Relaxed structures: Pm-3m KMgH3(110) on Fd-3m ZnGa2O4(110)

2 cells of KMgH3(110) on 1 of ZnGa2O4(110), with [1-10] along [1-10]; the film is strained by +4.7% and +4.7% in the plane and −1.0% along its normal. The learned potential PET-MAD placed the film on the substrate, for up to three pairs of terminations. DFT then relaxed up to 6 Å on each side of the interface, with the rest of the substrate held and the rest of the film rigid, and the same atoms of each slab alone.

The strained slab of Pm-3m KMgH3(110) alone (42 H, 14 K and 14 Mg atoms), relaxed in r2SCAN+rVV10:
70
Lattice="5.8848 0 0 0 8.3223 0 0 0 33.6" pbc="T T F"
H 5.105 0.951 7.232
H 5.094 5.107 7.231
K 0.698 3.03 8.224
K 0.712 7.19 8.221
Mg 3.905 0.95 8.597
H 3.65 3.033 8.596
Mg 3.901 5.11 8.6
H 3.642 7.2 8.595
H 2.205 0.957 9.688
H 2.204 5.119 9.683
H 5.196 0.961 10.003
H 5.193 5.12 10.006
Mg 0.844 0.952 11.209
H 0.86 3.042 11.223
Mg 0.845 5.114 11.21
H 0.863 7.201 11.223
K 3.781 3.031 11.275
K 3.777 7.201 11.273
H 2.353 0.958 12.591
H 2.351 5.12 12.591
H 5.299 0.96 12.668
H 5.295 5.118 12.668
Mg 3.815 0.958 14.01
K 0.872 3.039 14.01
H 3.815 3.039 14.01
Mg 3.815 5.119 14.01
K 0.872 7.2 14.01
H 3.815 7.2 14.01
H 2.344 0.958 15.401
H 5.286 0.958 15.401
H 2.344 5.119 15.401
H 5.286 5.119 15.401
Mg 0.872 0.958 16.792
H 0.872 3.039 16.792
K 3.815 3.039 16.792
Mg 0.872 5.119 16.792
H 0.872 7.2 16.792
K 3.815 7.2 16.792
H 2.344 0.958 18.183
H 5.286 0.958 18.183
H 2.344 5.119 18.183
H 5.286 5.119 18.183
Mg 3.815 0.958 19.574
K 0.872 3.039 19.574
H 3.815 3.039 19.574
Mg 3.815 5.119 19.574
K 0.872 7.2 19.574
H 3.815 7.2 19.574
H 2.344 0.958 20.966
H 5.286 0.958 20.966
H 2.344 5.119 20.966
H 5.286 5.119 20.966
K 3.776 3.034 22.32
K 3.776 7.196 22.32
Mg 0.853 0.955 22.381
H 0.877 3.04 22.366
Mg 0.853 5.116 22.381
H 0.877 7.201 22.366
H 5.218 0.957 23.604
H 5.218 5.119 23.604
H 2.23 0.958 23.894
H 2.23 5.119 23.894
Mg 3.918 0.952 24.999
H 3.657 3.036 25
Mg 3.918 5.113 24.999
H 3.657 7.197 25
K 0.723 3.035 25.373
K 0.723 7.196 25.373
H 5.111 0.952 26.369
H 5.111 5.113 26.369
